Relaxed structures: amorphous SiO2/HfO2 with an oxide layer of 50% Ce and 50% Yb

Each slab has the added oxide between SiO2 below and HfO2 above. Learned potentials melted, quenched and relaxed it. DFT then relaxed only its middle, for up to 12 steps.

A slab (Ce4Hf24O110Si24Yb4), relaxed in r2SCAN:
166
Lattice="10.5 0 0 0 10.5 0 0 0 29" pbc="T T F"
O 4.413 2.258 5.08
O 3.94 5.146 5.13
O 2.058 3.404 5.269
O 4.41 7.723 5.384
O 2.868 0.084 5.541
O 1.858 6.798 5.54
O 5.436 10.142 5.471
Si 3.628 3.621 5.614
O 9.622 7.086 5.588
O 7.02 7.79 5.746
Si 4.308 0.776 5.829
O 0.536 1.276 5.778
Si 3.434 6.524 5.866
Si 5.616 8.594 6.035
O 0.703 9.109 5.959
O 10.113 3.799 6.11
Si 0.883 2.815 6.198
O 7.891 5.193 6.219
Si 0.564 7.515 6.216
Si 8.194 6.815 6.34
Si 1.424 10.497 6.277
O 8.135 2.381 6.931
Si 8.693 3.921 6.883
O 3.928 3.719 7.203
O 4.317 1.161 7.42
O 3.536 6.479 7.476
O 1.507 2.741 7.714
O 5.439 8.671 7.652
O 0.491 7.145 7.812
O 1.609 0.13 7.899
O 6.822 0.281 7.949
O 8.406 7.182 7.92
Si 7.302 1.797 8.215
Si 4.563 2.6 8.158
O 6.127 2.892 8.255
O 8.848 4.271 8.444
Si 1.221 1.483 8.701
Si 3.704 5.416 8.669
Si 6.03 9.64 8.802
Si 9.74 7.282 8.859
O 10.178 1.273 9.114
O 2.447 4.743 9.404
O 5.043 5.545 9.431
O 4.079 2.862 9.639
O 9.808 8.676 9.638
O 7.889 1.904 9.704
O 7.002 8.794 9.821
O 9.844 6.088 9.932
O 5.022 10.386 9.856
Si 9.032 4.681 9.985
O 1.864 1.993 10.082
Si 9.376 1.955 10.372
Si 2.698 3.355 10.376
O 9.953 3.482 10.583
O 7.712 4.839 10.815
Si 10.257 8.951 11.184
O 0.956 9.971 11.282
Yb 5.89 5.551 11.404
Si 7.29 8.731 11.434
Si 5.057 0.189 11.493
O 9.267 1.276 11.786
O 5.155 1.768 11.837
O 2.717 3.727 11.9
O 4.056 6.912 11.91
O 0.379 7.602 11.876
Yb 2.445 8.554 11.894
O 7.071 7.269 12.018
O 8.809 9.161 11.983
O 6.486 10.023 12.064
O 3.83 10.026 12.201
O 5.831 4.06 13.001
Si 5.357 2.524 13.274
Ce 9.534 6.56 13.434
Yb 8.272 0.82 13.47
Si 3.875 6.82 13.523
O 2.593 7.765 13.85
O 0.679 5.468 14.006
O 6.441 1.608 14.091
Ce 2.11 3.75 14.119
O 3.703 5.318 14.08
O 4.143 2.544 14.372
O 8.245 5.06 14.393
O 5.2 7.294 14.351
O 9.045 2.409 14.493
O 10.165 7.915 14.893
Yb 5.73 5.11 15.101
Si 8.607 3.725 15.328
Ce 1.523 7.446 15.938
O 7.117 3.626 16.063
O 2.212 4.035 16.066
Hf 4.916 8.114 16.248
O 3.08 9.087 16.262
O 9.763 3.99 16.417
O 6.115 9.789 16.414
Ce 5.466 1.815 16.461
O 3.386 6.56 16.617
O 6.135 6.466 16.695
O 4.777 3.927 16.854
O 4.088 0.917 17.553
Hf 3.005 4.826 17.806
O 1.14 5.938 17.859
O 1.044 8.532 17.904
O 1.018 0.528 18.001
O 8.302 0.462 18.012
Hf 6.479 4.783 18.128
O 8.398 5.519 18.133
O 8.341 8.41 18.076
O 4.75 8.703 18.241
Hf 10.196 4.5 18.275
Hf 2.811 9.886 18.254
Hf 6.706 9.543 18.423
Hf 9.923 9.69 18.515
O 6.735 2.842 18.597
O 1.702 3.48 18.703
O 4.694 5.567 18.666
O 9.738 2.87 19.311
Hf 8.049 1.73 19.569
Hf 1.125 1.776 19.588
Hf 8.28 6.965 19.616
Hf 1.203 7.131 19.634
Hf 4.576 7.229 19.723
O 2.843 8.36 19.703
O 6.511 8.045 19.801
O 9.984 8.26 19.938
O 6.623 0.31 19.99
O 2.704 0.542 19.955
O 6.714 5.548 20.044
O 10.069 5.699 20.032
O 2.773 5.826 20.017
O 9.937 0.471 20.083
O 1.191 1.648 21.702
O 4.693 1.646 21.7
O 8.193 1.646 21.7
O 1.192 6.899 21.71
O 4.691 6.897 21.704
O 8.197 6.895 21.707
O 1.194 4.373 21.902
O 4.693 4.372 21.901
O 8.196 4.37 21.9
O 1.194 9.621 21.899
O 4.695 9.62 21.897
O 8.198 9.619 21.9
Hf 2.944 0.235 22.185
Hf 6.447 0.233 22.184
Hf 9.945 0.235 22.186
Hf 2.944 5.487 22.193
Hf 6.445 5.484 22.191
Hf 9.944 5.487 22.194
Hf 1.193 2.899 23.288
Hf 4.694 2.897 23.286
Hf 8.194 2.897 23.286
Hf 4.695 8.15 23.289
Hf 8.196 8.149 23.291
Hf 1.194 8.151 23.292
O 2.946 1.604 23.656
O 6.444 1.605 23.654
O 9.941 1.603 23.659
O 2.943 4.045 23.716
O 6.444 4.045 23.714
O 9.944 4.044 23.716
O 2.95 6.855 23.665
O 6.442 6.856 23.659
O 9.942 6.854 23.668
O 2.944 9.297 23.712
O 6.446 9.297 23.711
O 9.947 9.296 23.715

A slab (Ce4Hf24O110Si24Yb4), relaxed in r2SCAN:
166
Lattice="10.5 0 0 0 10.5 0 0 0 30" pbc="T T F"
O 0.461 9.756 5.476
O 0.655 1.933 5.582
O 9.621 7.134 5.672
O 3.019 0.403 5.909
O 9.746 4.379 5.976
Si 1.363 0.512 6.086
Si 9.87 8.713 6.17
O 8.379 9.39 6.16
Si 10.28 2.947 6.567
Si 9.252 5.818 6.619
O 5.738 10.232 6.589
O 7.651 5.815 7.025
O 3.642 8.702 7.027
Si 4.124 10.233 6.967
O 8.962 2.128 7.105
O 4.944 6.432 7.103
Si 7.14 9.61 7.217
O 2.16 6.698 7.566
O 0.056 8.493 7.623
O 1.25 0.537 7.702
Si 3.674 7.267 7.738
Si 6.43 6.566 7.817
O 0.745 3.134 7.882
O 6.796 8.162 7.88
O 10.139 5.967 7.976
Si 0.728 7.141 8.218
O 7.773 0.113 8.33
O 4.055 0.388 8.46
Si 8.644 1.46 8.556
Si 0.999 1.764 8.739
O 10.07 1.283 9.336
O 6.143 5.999 9.339
O 3.961 7.389 9.333
O 7.865 2.357 9.692
Si 3.131 0.362 9.778
O 2.219 1.727 9.79
O 0.909 7.332 9.814
O 2.121 9.61 9.876
Si 4.997 6.622 10.361
Si 1.595 8.41 10.781
O 4.221 5.315 10.949
O 4.094 0.182 11.055
Si 7.768 2.102 11.304
O 4.429 2.728 11.449
O 6.533 1.059 11.497
O 5.445 7.663 11.491
O 2.723 7.744 11.839
Si 4.978 1.279 11.878
O 9.134 1.512 11.971
Si 4.05 4.184 12.076
O 0.633 8.797 12.073
O 7.38 3.421 12.162
O 7.506 5.968 12.618
O 2.576 4.158 12.728
Si 1.55 7.834 13.084
Yb 4.592 8.568 13.118
O 5.207 4.428 13.214
Si 6.823 4.573 13.15
O 0.701 6.471 13.256
O 4.726 0.811 13.382
Si 9.641 1.718 13.516
O 10.083 3.302 13.598
Hf 1.131 4.538 14.023
O 0.466 0.976 14.141
Ce 8.679 6.658 14.184
O 2.476 8.447 14.246
O 8.452 0.928 14.359
O 5.018 6.965 14.399
O 8.446 8.729 14.417
O 7.33 4.645 14.707
O 6.149 9.805 14.884
Si 7.8 10.106 15.057
O 2.799 0.58 15.213
O 2.723 5.576 15.201
O 10.216 5.487 15.272
Hf 4.818 1.089 15.392
Si 1.399 1.376 15.421
O 1.543 3.015 15.466
Si 4.062 6.459 15.588
O 6.63 1.925 15.858
O 4.327 2.867 16.199
O 0.426 7.895 16.303
O 3.977 7.859 16.503
Ce 6.336 3.752 16.645
Si 10.321 6.407 16.666
Ce 2.182 9.139 16.656
O 7.889 10.016 16.689
O 4.668 5.463 16.783
O 0.966 0.726 16.863
Yb 2.741 4.121 16.922
O 8.703 6.389 17.007
O 4.597 0.014 17.055
Yb 6.015 8.902 17.052
O 1.034 5.605 17.373
O 6.584 4.786 18.643
O 6.138 2.178 18.718
O 6.405 7.464 18.733
O 2.689 10.028 18.722
Ce 8.184 0.707 18.821
O 2.842 2.119 18.808
O 10.008 10.037 18.832
O 9.939 2.138 18.87
O 2.84 4.771 18.934
O 2.705 7.366 18.923
O 6.247 10.033 18.862
Hf 4.523 0.77 19.1
O 9.832 4.847 19.068
Yb 4.626 6.069 19.104
O 9.972 7.312 19.052
Hf 1.069 0.839 19.163
Hf 8.217 6.067 19.177
Hf 1.113 5.966 19.407
Hf 6.385 3.408 20.403
Hf 2.81 8.672 20.445
Hf 6.334 8.662 20.447
Hf 9.902 8.726 20.449
Hf 2.91 3.388 20.463
Hf 9.811 3.414 20.465
O 4.516 9.825 20.534
O 8.112 9.759 20.526
O 4.697 4.492 20.571
O 8.033 4.575 20.676
O 1.132 9.854 20.671
O 4.576 1.97 20.839
O 8.075 2.038 20.799
O 1.143 4.49 20.777
O 8.036 7.267 20.843
O 1.131 1.999 20.858
O 4.644 7.328 20.866
O 1.134 7.312 20.967
O 2.85 3.161 22.541
O 6.352 3.162 22.542
O 9.853 3.16 22.544
O 2.854 8.412 22.539
O 6.356 8.413 22.538
O 9.856 8.413 22.538
O 2.853 0.634 22.734
O 6.355 0.636 22.736
O 9.853 0.633 22.738
O 2.854 5.885 22.737
O 6.351 5.884 22.736
O 9.85 5.885 22.738
Hf 1.102 1.748 23.026
Hf 4.604 1.749 23.023
Hf 8.104 1.75 23.027
Hf 1.102 6.998 23.022
Hf 4.603 7 23.023
Hf 8.101 6.998 23.024
Hf 2.852 4.412 24.126
Hf 6.35 4.412 24.126
Hf 9.851 4.412 24.128
Hf 2.853 9.663 24.124
Hf 6.354 9.663 24.124
Hf 9.853 9.66 24.125
O 4.602 0.308 24.548
O 1.103 3.117 24.498
O 4.602 3.116 24.496
O 8.104 3.118 24.499
O 1.102 5.558 24.549
O 1.102 8.367 24.493
O 4.605 8.368 24.494
O 8.103 8.367 24.495
O 1.103 0.308 24.551
O 8.102 0.309 24.553
O 4.602 5.558 24.551
O 8.099 5.558 24.552

A slab (Ce4Hf24O110Si24Yb4), relaxed in r2SCAN:
166
Lattice="10.5 0 0 0 10.5 0 0 0 29" pbc="T T F"
O 3.448 8.718 5.066
O 0.634 7.739 5.221
O 6.03 9.548 5.195
O 8.596 8.468 5.554
O 4.009 0.845 5.662
O 7.993 0.663 5.827
Si 2.166 7.961 5.792
Si 4.506 9.771 5.777
O 9.42 3.087 5.946
O 9.349 5.873 6.037
O 2.666 6.396 6.018
Si 7.485 9.611 5.968
O 3.148 3.468 6.129
Si 9.773 7.464 6.11
O 10.472 0.589 6.212
Si 9.185 1.55 6.505
Si 3.411 1.947 6.725
Si 2.521 4.906 6.726
Si 9.834 4.478 6.751
O 0.948 4.583 6.9
O 1.863 9.152 6.906
Si 1.078 0.036 7.267
O 2.069 1.305 7.383
O 4.611 9.432 7.375
O 7.209 9.273 7.531
O 10.144 7.732 7.687
O 4.399 2.02 8.022
O 8.902 1.745 8.105
O 3.348 5.159 8.083
O 9.188 4.302 8.239
Si 5.838 8.989 8.329
O 0.243 10.16 8.607
O 5.655 7.423 8.718
Si 4.548 6.094 9.038
Si 0.023 8.562 9.023
Si 8.897 2.992 9.133
Si 3.768 1.907 9.559
O 5.51 4.921 9.561
O 2.386 2.816 9.805
O 7.469 3.126 9.837
O 3.326 0.413 9.899
O 1.34 8.266 9.865
O 5.583 9.46 9.882
O 9.272 8.23 10.057
O 10.134 2.85 10.156
O 3.965 7.027 10.294
O 4.952 2.522 10.496
Si 6.083 3.689 10.489
Si 1.109 2.57 10.785
Si 4.957 8.261 10.84
Yb 2.021 9.87 11.034
O 0.042 6.153 11.267
O 1.09 1.164 11.534
Si 9.626 7.494 11.456
O 6.147 7.716 11.77
O 3.916 9.032 11.949
O 1.194 3.736 11.969
O 6.45 4.157 11.977
O 8.358 6.983 12.332
Si 0.529 5.127 12.408
O 10.401 8.63 12.399
Si 7.064 7.824 13.139
O 9.768 4.75 13.383
O 1.593 5.9 13.378
O 9.625 0.48 13.514
Yb 7.576 4.679 13.556
O 3.954 7.081 13.638
Si 4.158 8.681 13.57
Si 9.749 9.4 13.716
O 8.147 8.955 13.804
O 5.753 8.956 13.858
O 6.841 6.585 14.237
Ce 10.304 2.33 14.273
Si 2.948 6.059 14.347
O 1.768 1.523 14.448
O 3.106 9.481 14.468
O 8.18 2.855 14.696
O 3.648 4.686 14.728
O 0.225 9.029 14.971
O 0.865 4.028 15.506
Ce 0.152 6.094 15.51
Yb 2.753 3.049 15.634
O 2.211 6.777 15.625
O 6.429 4.293 15.736
Hf 1.748 10.399 15.705
O 6.428 1.405 15.923
Ce 6.77 9.705 15.899
Si 7.173 2.848 16.003
O 8.847 5.221 16.116
O 10.466 1.079 16.25
O 8.128 7.949 16.246
O 3.41 1.111 16.292
Hf 6.849 6.315 16.315
O 5.516 7.919 16.319
O 7.965 2.877 17.481
O 2.471 9.688 17.585
O 7.943 10.091 17.769
O 2.705 3.107 17.867
O 5.425 5.971 17.934
O 0.063 6.279 17.884
Ce 3.942 8.004 17.912
O 5.284 10.026 17.974
Hf 9.462 1.09 18.118
O 5.21 2.869 18.144
O 2.804 6.128 18.097
O 7.918 6.276 18.122
O 10.472 9.838 18.134
Hf 4.023 1.175 18.151
O 10.41 2.94 18.181
Hf 9.221 4.614 18.25
Yb 9.15 8.149 18.198
Hf 3.969 4.563 18.585
O 2.528 1.072 19.494
Hf 1.376 9.786 19.521
Hf 6.661 9.971 19.52
O 7.856 1.197 19.611
Hf 6.656 2.798 19.582
Hf 1.373 2.863 19.555
Hf 1.363 6.348 19.56
Hf 6.597 6.395 19.622
O 7.813 4.433 19.689
O 2.515 8.111 19.655
O 7.678 8.226 19.71
O 5.223 7.987 19.895
O 0.055 1.114 19.962
O 5.3 1.088 20.027
O 2.541 4.534 19.995
O 0.001 4.692 19.964
O 0.046 8.017 20.009
O 5.301 4.62 20.097
O 1.179 2.849 21.661
O 6.429 2.839 21.663
O 1.182 6.338 21.656
O 6.431 6.341 21.659
O 1.181 9.841 21.661
O 6.432 9.835 21.662
O 9.155 6.341 21.849
O 3.904 2.839 21.855
O 9.152 2.844 21.853
O 3.906 6.339 21.852
O 3.906 9.838 21.853
O 9.157 9.844 21.855
Hf 5.021 1.088 22.146
Hf 10.27 1.094 22.145
Hf 5.021 4.59 22.145
Hf 10.273 4.593 22.143
Hf 5.024 8.088 22.145
Hf 10.273 8.09 22.14
Hf 2.436 2.84 23.244
Hf 7.686 2.841 23.245
Hf 2.437 6.338 23.241
Hf 7.689 6.339 23.243
Hf 2.437 9.837 23.243
Hf 7.687 9.839 23.244
O 1.143 1.096 23.615
O 6.393 1.089 23.615
O 1.144 4.596 23.618
O 6.396 4.593 23.615
O 1.145 8.09 23.612
O 6.396 8.09 23.619
O 3.583 1.087 23.668
O 8.834 1.092 23.671
O 3.586 4.589 23.669
O 8.837 4.591 23.668
O 3.586 8.088 23.669
O 8.837 8.089 23.665

A slab (Ce4Hf24O110Si24Yb4), relaxed in r2SCAN:
166
Lattice="10.5 0 0 0 10.5 0 0 0 29" pbc="T T F"
O 6.463 9.793 5.198
O 0.962 0.732 5.252
O 8.982 10.395 5.259
O 8.366 7.775 5.436
O 3.79 0.089 5.48
O 9.45 2.54 5.5
O 7.145 3.904 5.579
O 9.337 5.275 5.809
Si 7.912 9.303 5.777
Si 9.97 1.032 5.86
O 4.889 5.607 5.883
O 4.597 8.189 5.927
Si 5.062 9.721 6.037
Si 2.286 0.317 6.116
O 4.737 3.018 6.122
Si 8.681 3.822 6.147
Si 5.747 4.28 6.314
Si 9.066 6.73 6.491
Si 4.341 6.861 6.787
O 0.046 7.358 6.821
O 1.889 9.407 6.828
O 2.49 1.681 6.99
O 2.732 6.909 7.133
Si 3.699 2.698 7.312
Si 1.471 7.931 7.385
O 7.829 9.237 7.411
O 9.979 0.842 7.476
O 5.452 10.163 7.576
O 8.748 3.639 7.767
O 8.011 6.479 7.751
O 3.157 4.156 7.852
O 6.177 4.528 7.865
O 5.326 6.929 8.097
O 4.516 2.015 8.531
O 0.675 4.201 8.491
Si 6.609 5.971 8.472
Si 6.807 9.943 8.466
Si 9.328 0.908 8.949
O 7.693 0.728 8.958
O 0.873 8.132 8.97
Si 9.708 3.787 9.07
Si 2.197 4.181 9.169
O 9.736 2.272 9.71
O 6.484 8.996 9.698
O 10.054 10.262 9.787
Si 3.796 1.65 9.982
O 6.936 5.88 10.014
O 2.675 2.9 10.101
O 2.487 5.468 10.098
Si 10.391 8.741 10.139
O 2.964 0.309 10.21
O 9.304 4.675 10.325
O 8.838 8.295 10.765
O 3.539 7.756 10.977
O 5.053 1.525 11.081
Si 7.314 8.837 11.066
Si 3.354 6.21 11.261
O 4.836 5.495 11.488
Si 6.331 6.052 11.466
O 0.712 8.644 11.516
O 6.465 7.656 11.834
Yb 2.767 9.453 11.763
O 7.069 10.188 11.946
Si 5.675 0.616 12.304
Ce 9.461 3.826 12.364
O 7.967 2.743 12.608
O 7.259 5.407 12.624
O 0.139 5.79 12.738
O 2.704 5.984 12.732
O 4.645 9.915 12.754
Yb 10.385 7.922 13.35
O 5.951 1.496 13.602
Si 1.478 5.535 13.669
O 1.789 8.999 13.853
O 1.919 1.011 14.021
O 8.349 7.498 13.966
O 1.724 3.994 14.053
Si 7.808 5.98 14.14
Ce 5.776 8.319 14.149
O 9.982 10.011 14.392
O 8.735 4.726 14.464
Si 1.08 10.275 14.639
Ce 6.7 3.194 14.796
O 4.211 7.383 14.785
O 1.211 6.588 14.88
Hf 2.649 2.565 15.068
O 6.492 6.035 15.077
O 8.189 2.074 15.381
O 6.279 9.589 15.628
O 4.593 2.753 15.704
Yb 8.209 0.101 15.751
Yb 2.516 8.021 15.837
O 1.384 9.847 16.181
O 1.278 2.395 16.288
O 6.78 3.974 17.157
O 9.245 0.283 17.498
O 6.697 0.855 17.526
Ce 5.66 6.021 17.477
O 4.109 8.066 17.47
O 6.736 7.912 17.636
O 4.115 0.794 17.735
O 1.591 4.596 17.733
O 1.537 7.712 17.695
O 4.293 4.346 17.754
O 9.584 4.412 17.799
O 9.536 7.794 17.755
Hf 5.37 2.518 17.889
Hf 5.541 9.636 17.939
Hf 0.501 2.846 18.05
Hf 0.358 9.543 18.114
Hf 0.302 6.108 18.226
O 1.079 0.906 18.312
O 7.124 5.934 19.109
Hf 8.135 0.816 19.166
Hf 8.153 4.206 19.176
Hf 8.142 7.832 19.196
Hf 2.819 0.884 19.297
O 6.97 2.579 19.305
Hf 2.97 4.496 19.274
Hf 3.008 7.835 19.261
O 7.02 9.621 19.377
O 1.858 2.797 19.508
O 1.851 9.493 19.495
O 9.525 2.498 19.576
O 4.317 2.57 19.649
O 1.753 6.174 19.649
O 4.325 6.186 19.605
O 9.523 6.115 19.741
O 4.367 9.537 19.653
O 9.553 9.571 19.701
O 3.177 0.845 21.331
O 8.43 0.851 21.317
O 3.177 4.334 21.338
O 8.43 4.346 21.317
O 3.18 7.832 21.331
O 8.432 7.844 21.314
O 0.454 0.847 21.526
O 5.7 0.847 21.515
O 0.455 4.345 21.53
O 5.702 4.344 21.52
O 0.458 7.847 21.521
O 5.703 7.843 21.511
Hf 4.582 2.595 21.817
Hf 9.839 2.597 21.809
Hf 4.585 6.093 21.816
Hf 9.84 6.097 21.805
Hf 4.587 9.593 21.808
Hf 9.842 9.596 21.806
Hf 1.922 0.842 22.918
Hf 7.171 0.847 22.9
Hf 1.92 4.341 22.922
Hf 7.174 4.347 22.902
Hf 1.922 7.842 22.916
Hf 7.173 7.846 22.897
O 0.77 2.594 23.346
O 3.213 2.587 23.295
O 6.022 2.596 23.336
O 8.461 2.6 23.274
O 0.77 6.097 23.342
O 3.212 6.091 23.29
O 6.022 6.1 23.336
O 8.462 6.1 23.269
O 0.771 9.594 23.343
O 3.214 9.588 23.279
O 6.022 9.596 23.329
O 8.461 9.597 23.267

A slab (Ce4Hf24O110Si24Yb4), relaxed in r2SCAN:
166
Lattice="10.5 0 0 0 10.5 0 0 0 29" pbc="T T F"
O 3.967 4.629 5.091
O 3.258 1.998 5.326
O 1.226 3.705 5.382
O 4.621 7.228 5.424
Si 2.859 3.557 5.686
O 6.643 5.344 5.754
Si 5.016 5.669 5.838
O 9.304 4.615 6.134
O 6.356 9.007 6.088
O 3.869 9.921 6.143
O 9.648 1.973 6.154
O 8.404 7.239 6.192
O 8.76 9.915 6.315
Si 10.417 3.417 6.364
Si 4.815 8.59 6.358
Si 8.084 5.656 6.519
Si 3.644 0.997 6.573
Si 7.81 8.662 6.72
Si 8.967 0.831 7.103
O 5.014 1.647 7.161
O 2.965 3.715 7.297
O 4.716 5.544 7.416
O 2.458 1.23 7.715
O 7.546 1.38 7.661
O 0.539 3.223 7.883
O 4.599 8.04 7.887
O 8.011 5.58 8.147
O 2.336 6.853 8.071
Si 2.073 2.758 8.249
Si 6.07 1.26 8.308
Si 3.93 6.607 8.313
O 9.85 0.458 8.397
O 7.625 8.585 8.353
O 5.637 10.237 8.677
O 10.43 6.488 8.871
O 0.984 8.976 8.963
Si 1.217 7.39 9.121
Si 8.983 5.876 9.421
O 6.04 2.297 9.52
Si 6.707 9.306 9.457
Si 0.15 10.213 9.603
O 2.321 3.018 9.791
O 4.267 6.208 9.818
O 1.375 0.506 10.303
O 8.15 6.907 10.34
O 9.2 4.629 10.419
O 5.895 8.272 10.403
O 7.457 10.28 10.497
O 1.821 7.382 10.636
Ce 3.329 9.868 10.608
O 9.783 9.478 10.763
Si 5.45 2.465 11.028
O 4.279 1.298 11.092
O 4.763 3.942 11.129
Si 4.599 5.525 11.256
Si 6.942 7.338 11.309
Si 8.466 9.722 11.689
O 10.308 2.748 11.849
O 0.756 5.292 11.836
O 6.013 6.145 11.825
Ce 1.984 2.247 11.898
Si 9.932 4.319 11.857
Si 1.819 6.489 12.018
O 6.585 2.349 12.146
O 3.361 6.018 12.167
O 7.718 8.371 12.296
O 2.889 10.025 12.41
O 8.751 0.226 12.861
O 2.676 3.659 13.066
O 1.425 7.476 13.211
O 9.118 4.467 13.265
Ce 8.216 2.142 13.596
O 1.554 1.207 13.928
O 4.07 8.382 14.182
O 5.002 5.675 14.474
Si 1.367 7.266 14.842
Yb 3.096 10.251 14.764
O 4.084 1.823 14.893
Yb 3.511 3.943 14.948
Si 4.213 7.029 14.987
O 6.958 1.401 15.064
O 9.906 2.168 15.092
O 2.692 6.314 15.206
O 0.033 6.491 15.171
Si 0.963 1.742 15.347
Yb 10.032 4.5 15.353
O 1.575 8.682 15.61
O 1.507 3.314 15.769
Yb 6.419 5.507 16.099
O 8.145 4.28 16.161
Hf 5.472 1.55 16.272
O 1.539 0.617 16.38
O 5.188 3.739 16.356
O 5.023 7.289 16.396
O 4.53 10.239 16.475
Hf 1.246 9.27 17.601
O 10.198 5.037 17.732
O 3.326 5.134 17.931
O 6.986 7.613 17.911
Hf 5.135 8.847 17.854
O 6.838 10.168 17.889
O 9.966 10.329 17.857
O 3.458 2.391 18.006
O 6.551 2.353 17.982
O 10.097 2.528 18.022
O 10.242 7.87 17.955
O 6.639 4.947 18.148
O 3.085 8.26 18.075
Ce 1.527 3.795 18.152
Hf 8.484 3.845 18.244
Hf 8.481 9.058 18.408
Hf 4.913 3.866 18.491
O 1.604 0.058 19.18
O 4.831 0.002 19.308
Hf 10.194 1.136 19.44
Hf 3.174 6.646 19.445
Hf 6.691 1.051 19.507
Hf 10.296 6.479 19.453
Hf 3.241 1.146 19.57
Hf 6.727 6.416 19.563
O 8.558 5.304 19.652
O 1.483 5.355 19.662
O 5.066 7.834 19.785
O 8.458 10.495 19.842
O 8.384 2.524 19.897
O 4.912 5.361 19.86
O 1.47 2.458 19.972
O 4.998 2.506 20.041
O 1.432 7.784 20
O 8.493 7.797 19.996
O 3.227 1.388 21.608
O 6.724 1.39 21.606
O 10.222 1.387 21.603
O 3.226 6.638 21.606
O 6.72 6.638 21.608
O 10.225 6.637 21.603
O 3.228 3.915 21.799
O 6.721 3.916 21.8
O 10.226 3.913 21.798
O 3.227 9.164 21.799
O 6.723 9.166 21.798
O 10.225 9.165 21.798
Hf 1.477 2.799 22.086
Hf 4.974 2.798 22.09
Hf 8.473 2.799 22.088
Hf 4.975 8.048 22.089
Hf 1.475 8.05 22.085
Hf 8.474 8.05 22.087
Hf 3.227 0.134 23.19
Hf 6.725 0.135 23.19
Hf 10.226 0.137 23.188
Hf 3.226 5.384 23.19
Hf 6.724 5.384 23.192
Hf 10.226 5.385 23.187
O 1.471 1.43 23.56
O 4.979 1.429 23.566
O 8.477 1.429 23.562
O 1.478 4.237 23.613
O 4.973 4.234 23.621
O 8.474 4.235 23.614
O 1.472 6.679 23.556
O 4.975 6.677 23.564
O 8.476 6.676 23.557
O 1.477 9.489 23.611
O 4.976 9.486 23.617
O 8.474 9.487 23.613
